Relaxed point defects in BiAl2Te4 (P4/nnc)

Each is one defect in a periodic cell, named by the atoms that it adds and removes. Nearby atoms may have rearranged, and its site needn't be the most stable one. Unless it was free, the lattice is the bulk crystal's, which may come from another functional.

Te in place of one Bi atom (Al32Bi15Te65, charge +1), relaxed in r2SCAN+rVV10:
112
Lattice="-16.6516 0 0 0 -16.6516 0 -8.3258 -8.3258 13.4782" pbc="T T T"
Al -6.251 -10.402 -0.001
Al -2.079 -6.252 0.002
Al -10.405 -6.246 0.002
Al -6.244 -2.077 0.001
Te -4.737 -17.359 1.695
Te -13.134 -17.306 1.706
Te -9.036 -16.076 1.7
Te -17.304 -15.99 1.703
Te -11.826 -13.134 1.69
Te -3.45 -13.057 1.687
Te -16.009 -11.821 1.698
Te -7.755 -11.779 1.685
Te -13.063 -9.037 1.697
Te -4.751 -9.04 1.696
Te -17.354 -7.747 1.697
Te -9.038 -7.736 1.698
Te -11.781 -4.735 1.682
Te -3.449 -4.749 1.683
Te -16.084 -3.439 1.692
Te -7.742 -3.445 1.689
Te -14.571 -14.561 1.788
Bi -6.246 -14.568 1.783
Bi -14.572 -6.237 1.784
Bi -6.246 -6.243 1.783
Al -14.606 -18.735 3.387
Al -10.406 -14.604 3.385
Al -18.741 -14.523 3.387
Al -14.533 -10.397 3.387
Al -6.252 -10.407 3.367
Al -10.411 -6.235 3.367
Al -2.088 -6.247 3.368
Al -6.239 -2.084 3.367
Bi -14.57 -14.555 4.909
Te -7.737 -17.36 5.04
Te -3.437 -16.054 5.036
Bi -6.245 -14.566 4.952
Te -9.055 -13.076 5.032
Te -16.064 -9.047 5.03
Te -7.747 -9.037 5.039
Te -11.784 -7.73 5.046
Te -3.456 -7.74 5.047
Bi -14.572 -6.235 4.953
Bi -6.248 -6.241 4.952
Te -17.367 -4.748 5.044
Te -9.042 -4.74 5.043
Te -13.075 -3.426 5.041
Te -4.742 -3.448 5.049
Te -16.086 -17.338 5.06
Te -11.801 -16.077 5.068
Te -17.351 -13.044 5.067
Te -13.048 -11.781 5.071
Te -4.752 -11.774 5.05
Al -6.246 -18.734 6.736
Al -18.728 -14.573 6.749
Al -10.404 -14.567 6.749
Al -6.253 -10.4 6.737
Al -18.733 -6.249 6.735
Al -10.4 -6.243 6.735
Al -14.571 -18.724 6.75
Al -14.579 -10.401 6.751
Te -20.235 -21.528 8.42
Te -11.903 -21.527 8.425
Te -15.938 -20.228 8.431
Te -7.613 -20.236 8.424
Te -21.52 -17.245 8.428
Te -13.196 -17.236 8.438
Te -17.235 -15.94 8.445
Te -8.911 -15.94 8.436
Te -20.231 -13.201 8.428
Te -11.909 -13.204 8.436
Te -15.937 -11.905 8.441
Te -7.613 -11.904 8.432
Te -21.524 -8.911 8.424
Te -13.195 -8.915 8.431
Te -17.238 -7.613 8.436
Te -8.908 -7.615 8.43
Bi -18.735 -18.744 8.523
Bi -10.397 -18.74 8.523
Bi -18.739 -10.404 8.522
Bi -10.401 -10.403 8.523
Al -14.57 -18.732 10.114
Al -6.24 -18.744 10.103
Al -18.733 -14.564 10.116
Al -10.407 -14.571 10.116
Al -14.562 -10.409 10.116
Al -6.245 -10.401 10.105
Al -18.74 -6.242 10.104
Al -10.4 -6.24 10.104
Bi -18.724 -18.726 11.688
Bi -10.415 -18.723 11.688
Bi -18.723 -10.416 11.688
Bi -10.417 -10.418 11.689
Te -17.251 -21.535 11.808
Te -8.89 -21.513 11.775
Te -21.514 -20.248 11.78
Te -13.198 -20.226 11.794
Te -7.612 -17.255 11.796
Te -15.949 -17.237 11.784
Te -20.23 -15.94 11.783
Te -11.907 -15.94 11.787
Te -17.23 -13.202 11.793
Te -8.909 -13.2 11.794
Te -21.534 -11.884 11.813
Te -13.201 -11.909 11.797
Te -15.946 -8.914 11.783
Te -7.635 -8.895 11.768
Te -20.25 -7.626 11.764
Te -11.888 -7.606 11.8
Al -18.739 -22.947 13.459
Al -10.4 -22.85 13.459
Al -22.854 -18.733 13.458
Al -22.944 -10.391 13.462

Bi in place of one Te atom (Al32Bi17Te63, charge -1), relaxed in r2SCAN+rVV10:
112
Lattice="-16.6516 0 0 0 -16.6516 0 -8.3258 -8.3258 13.4782" pbc="T T T"
Al -2.072 -14.557 0.009
Al -10.452 -14.538 0.014
Al -14.652 -10.427 0.041
Al -10.421 -6.248 0.006
Al -2.069 -6.236 0
Al -14.536 -2.073 0.034
Al -6.256 -2.065 0.002
Te -12.997 -17.424 1.657
Te -4.757 -17.353 1.696
Te -17.348 -16.026 1.708
Te -9.077 -16.04 1.694
Te -3.481 -13.073 1.689
Te -11.778 -12.988 1.684
Bi -16.372 -11.761 1.709
Te -7.734 -11.765 1.686
Te -13.097 -9.022 1.697
Te -4.75 -9.02 1.698
Te -17.364 -7.735 1.697
Te -9.045 -7.742 1.695
Te -11.786 -4.747 1.693
Te -3.457 -4.746 1.686
Te -16.074 -3.437 1.693
Te -7.754 -3.44 1.687
Bi -6.262 -14.566 1.787
Bi -14.684 -14.316 1.79
Bi -14.559 -6.243 1.797
Bi -6.255 -6.241 1.785
Al -14.528 -18.697 3.325
Al -14.649 -10.421 3.342
Al -6.259 -18.725 3.367
Al -10.456 -14.526 3.352
Al -2.09 -14.547 3.378
Al -6.246 -10.4 3.369
Al -10.426 -6.246 3.368
Al -2.081 -6.232 3.371
Bi -14.614 -14.471 4.949
Te -7.755 -17.351 5.044
Te -16.044 -17.334 5.017
Te -11.83 -16.01 5.03
Bi -6.265 -14.558 4.952
Te -9.055 -13.053 5.037
Te -7.748 -9.027 5.043
Bi -14.569 -6.214 4.964
Bi -6.258 -6.233 4.953
Te -17.366 -4.732 5.047
Te -9.05 -4.739 5.038
Te -4.764 -3.443 5.044
Te -3.465 -16.049 5.054
Te -17.418 -13.028 5.077
Te -4.76 -11.768 5.055
Te -13.092 -11.729 5.064
Te -16.067 -8.974 5.085
Te -11.789 -7.733 5.057
Te -3.456 -7.723 5.053
Te -13.074 -3.421 5.056
Al -14.578 -18.695 6.722
Al -6.252 -18.713 6.735
Al -10.433 -14.551 6.72
Al -14.58 -10.361 6.747
Al -6.254 -10.389 6.741
Al -18.726 -6.232 6.741
Al -10.418 -6.232 6.735
Al -18.749 -14.562 6.755
Te -20.226 -21.506 8.425
Te -11.908 -21.504 8.425
Te -15.934 -20.199 8.434
Te -7.612 -20.209 8.431
Te -21.523 -17.219 8.412
Te -13.197 -17.215 8.428
Te -17.245 -15.923 8.445
Te -8.924 -15.916 8.404
Te -20.243 -13.184 8.44
Te -11.908 -13.179 8.437
Te -15.944 -11.874 8.442
Te -7.621 -11.888 8.43
Te -21.536 -8.895 8.43
Te -13.201 -8.885 8.45
Te -17.247 -7.6 8.448
Te -8.92 -7.599 8.423
Bi -18.723 -18.719 8.528
Bi -10.406 -18.713 8.515
Bi -18.736 -10.396 8.537
Bi -10.414 -10.395 8.526
Al -18.75 -22.878 10.118
Al -10.415 -22.877 10.102
Al -22.885 -18.708 10.106
Al -14.556 -18.711 10.117
Al -18.751 -14.555 10.121
Al -10.402 -14.55 10.106
Al -14.573 -10.384 10.123
Al -6.25 -10.394 10.113
Bi -18.757 -18.722 11.695
Bi -10.351 -18.703 11.684
Bi -18.771 -10.382 11.709
Bi -10.39 -10.386 11.695
Te -17.262 -21.509 11.799
Te -8.906 -21.523 11.778
Te -21.522 -20.192 11.786
Te -13.181 -20.202 11.791
Te -15.932 -17.217 11.793
Te -7.598 -17.186 11.754
Te -20.25 -15.931 11.79
Te -11.884 -15.934 11.785
Te -17.262 -13.183 11.8
Te -8.905 -13.186 11.787
Te -21.532 -11.904 11.77
Te -13.206 -11.886 11.796
Te -15.949 -8.889 11.799
Te -7.609 -8.908 11.804
Te -20.262 -7.588 11.787
Te -11.896 -7.6 11.793
Al -14.565 -18.716 13.473

One Bi vacancy (Al32Bi15Te64, charge -3), relaxed in r2SCAN+rVV10:
111
Lattice="-16.6516 0 0 0 -16.6516 0 -8.3258 -8.3258 13.4782" pbc="T T T"
Al -6.24 -10.409 0.005
Al -10.411 -6.253 0.005
Al -2.075 -6.24 0.005
Al -6.254 -2.068 0.007
Al -2.042 -14.637 0.059
Al -10.435 -14.504 0.057
Al -14.634 -10.441 0.059
Al -14.505 -2.043 0.059
Te -4.751 -17.361 1.698
Te -13.102 -17.267 1.661
Te -17.274 -16.042 1.661
Te -9.043 -16.047 1.697
Te -11.851 -13.082 1.653
Te -3.445 -13.092 1.69
Te -16.043 -11.864 1.657
Te -7.736 -11.774 1.692
Te -13.092 -9.042 1.694
Te -4.742 -9.031 1.699
Te -17.364 -7.734 1.696
Te -9.035 -7.748 1.7
Te -11.777 -4.75 1.689
Te -3.456 -4.738 1.693
Te -7.749 -3.451 1.695
Te -16.047 -3.445 1.691
Bi -6.245 -14.571 1.785
Bi -14.572 -6.244 1.784
Bi -6.246 -6.244 1.791
Al -14.531 -18.631 3.315
Al -18.637 -14.609 3.315
Al -10.506 -14.519 3.316
Al -14.612 -10.506 3.315
Al -6.256 -18.717 3.368
Al -6.235 -10.421 3.368
Al -10.426 -6.25 3.367
Al -18.723 -6.232 3.367
Bi -14.576 -6.242 4.95
Te -7.753 -17.356 5.046
Te -16.047 -17.341 5.047
Te -3.444 -16.048 5.034
Bi -6.246 -14.569 4.952
Te -17.346 -13.095 5.045
Te -9.047 -13.08 5.033
Te -4.74 -11.781 5.048
Te -16.053 -9.045 5.032
Te -7.731 -9.04 5.046
Te -11.785 -7.746 5.048
Te -3.447 -7.728 5.048
Bi -6.247 -6.242 4.959
Te -9.045 -4.756 5.045
Te -17.362 -4.735 5.044
Te -13.092 -3.44 5.032
Te -4.762 -3.444 5.048
Te -11.794 -16.035 5.051
Bi -14.568 -14.568 5.127
Te -13.099 -11.795 5.052
Al -14.596 -18.713 6.711
Al -6.253 -18.713 6.74
Al -10.417 -14.589 6.714
Al -18.716 -14.546 6.713
Al -14.548 -10.417 6.714
Al -6.241 -10.42 6.74
Al -10.42 -6.252 6.739
Al -18.715 -6.24 6.738
Te -20.209 -21.53 8.428
Te -11.917 -21.522 8.417
Te -15.936 -20.216 8.444
Te -7.605 -20.212 8.431
Te -21.522 -17.223 8.42
Te -13.205 -17.233 8.422
Te -17.234 -15.929 8.432
Te -8.923 -15.939 8.447
Te -20.218 -13.198 8.444
Te -11.905 -13.204 8.428
Te -15.926 -11.911 8.426
Te -7.613 -11.918 8.422
Te -21.528 -8.93 8.428
Te -13.198 -8.919 8.445
Te -17.221 -7.616 8.419
Te -8.927 -7.607 8.432
Bi -18.709 -18.702 8.533
Bi -10.435 -18.715 8.532
Bi -18.698 -10.428 8.533
Bi -10.422 -10.437 8.534
Al -10.425 -22.885 10.113
Al -22.883 -18.717 10.113
Al -14.55 -18.73 10.112
Al -18.736 -14.585 10.116
Al -10.409 -14.551 10.114
Al -14.586 -10.406 10.113
Al -6.247 -10.426 10.114
Al -18.713 -6.25 10.112
Bi -18.758 -18.758 11.7
Bi -10.379 -18.761 11.699
Bi -18.757 -10.377 11.7
Bi -10.378 -10.378 11.7
Te -17.235 -21.518 11.784
Te -8.936 -21.53 11.784
Te -21.527 -20.203 11.786
Te -13.197 -20.236 11.799
Te -15.924 -17.238 11.795
Te -7.62 -17.243 11.786
Te -20.241 -15.944 11.8
Te -11.9 -15.927 11.795
Te -17.24 -13.215 11.799
Te -8.903 -13.196 11.8
Te -21.517 -11.9 11.791
Te -13.216 -11.895 11.802
Te -15.945 -8.897 11.797
Te -7.61 -8.938 11.782
Te -20.2 -7.607 11.784
Te -11.898 -7.62 11.787

One Bi vacancy (Al32Bi15Te64, charge -2, atomic moments summing to 0.6 μB), relaxed in r2SCAN+rVV10:
111
Lattice="-16.6516 0 0 0 -16.6516 0 -8.3258 -8.3258 13.4782" pbc="T T T"
Al -2.047 -14.625 0.046
Al -10.437 -14.514 0.048
Al -14.625 -10.448 0.049
Al -6.238 -10.403 0.002
Al -10.411 -6.255 0.001
Al -2.079 -6.235 0.002
Al -6.259 -2.07 0.004
Al -14.524 -2.026 0.052
Te -4.759 -17.364 1.697
Te -13.11 -17.26 1.667
Te -17.296 -16.051 1.662
Te -9.047 -16.049 1.701
Te -11.841 -13.074 1.655
Te -3.452 -13.088 1.688
Te -16.042 -11.864 1.662
Te -7.732 -11.77 1.688
Te -13.095 -9.038 1.694
Te -4.739 -9.028 1.696
Te -17.367 -7.729 1.693
Te -9.034 -7.749 1.695
Te -11.776 -4.751 1.685
Te -3.459 -4.732 1.687
Te -7.756 -3.453 1.69
Te -16.054 -3.439 1.692
Bi -6.249 -14.572 1.786
Bi -14.575 -6.238 1.783
Bi -6.246 -6.243 1.787
Al -14.52 -18.658 3.31
Al -18.68 -14.626 3.306
Al -10.472 -14.498 3.31
Al -14.632 -10.468 3.307
Al -6.264 -18.722 3.365
Al -6.234 -10.415 3.364
Al -10.422 -6.251 3.362
Al -2.079 -6.227 3.362
Bi -14.575 -14.564 4.724
Te -7.759 -17.356 5.045
Te -16.049 -17.345 5.041
Te -3.454 -16.058 5.04
Te -11.791 -16.026 5.04
Bi -6.25 -14.567 4.955
Te -17.359 -13.098 5.034
Te -9.044 -13.064 5.04
Te -13.109 -11.787 5.04
Te -4.741 -11.779 5.048
Te -16.067 -9.036 5.033
Te -7.732 -9.038 5.043
Te -11.788 -7.741 5.045
Te -3.45 -7.724 5.044
Bi -14.579 -6.235 4.951
Bi -6.249 -6.241 4.955
Te -9.046 -4.756 5.042
Te -17.366 -4.731 5.042
Te -13.083 -3.439 5.033
Te -4.767 -3.444 5.046
Al -14.569 -18.708 6.717
Al -6.258 -18.717 6.737
Al -18.72 -14.575 6.72
Al -10.419 -14.559 6.721
Al -14.583 -10.414 6.718
Al -6.243 -10.413 6.738
Al -18.719 -6.238 6.735
Al -10.419 -6.249 6.736
Te -20.218 -21.532 8.428
Te -11.913 -21.517 8.417
Te -15.934 -20.207 8.424
Te -7.607 -20.22 8.432
Te -21.526 -17.228 8.416
Te -13.191 -17.238 8.432
Te -17.246 -15.945 8.439
Te -8.929 -15.933 8.431
Te -20.214 -13.2 8.427
Te -11.897 -13.186 8.436
Te -15.95 -11.893 8.437
Te -7.612 -11.912 8.425
Te -21.537 -8.916 8.427
Te -13.201 -8.929 8.422
Te -17.223 -7.614 8.418
Te -8.921 -7.601 8.431
Bi -18.729 -18.727 8.53
Bi -10.41 -18.728 8.528
Bi -18.728 -10.406 8.531
Bi -10.404 -10.411 8.532
Al -10.422 -22.879 10.112
Al -22.88 -18.725 10.113
Al -14.56 -18.73 10.112
Al -18.738 -14.574 10.117
Al -10.408 -14.557 10.117
Al -14.574 -10.404 10.114
Al -6.253 -10.412 10.115
Al -18.719 -6.252 10.112
Bi -18.758 -18.76 11.697
Bi -10.38 -18.759 11.697
Bi -18.758 -10.374 11.699
Bi -10.383 -10.373 11.698
Te -17.237 -21.521 11.779
Te -8.93 -21.526 11.784
Te -21.525 -20.215 11.785
Te -13.2 -20.234 11.792
Te -15.931 -17.237 11.791
Te -7.619 -17.248 11.781
Te -20.241 -15.943 11.79
Te -11.902 -15.929 11.793
Te -17.24 -13.21 11.797
Te -8.905 -13.193 11.795
Te -21.523 -11.884 11.793
Te -13.213 -11.896 11.802
Te -15.941 -8.897 11.788
Te -7.618 -8.92 11.779
Te -20.209 -7.608 11.782
Te -11.903 -7.615 11.776
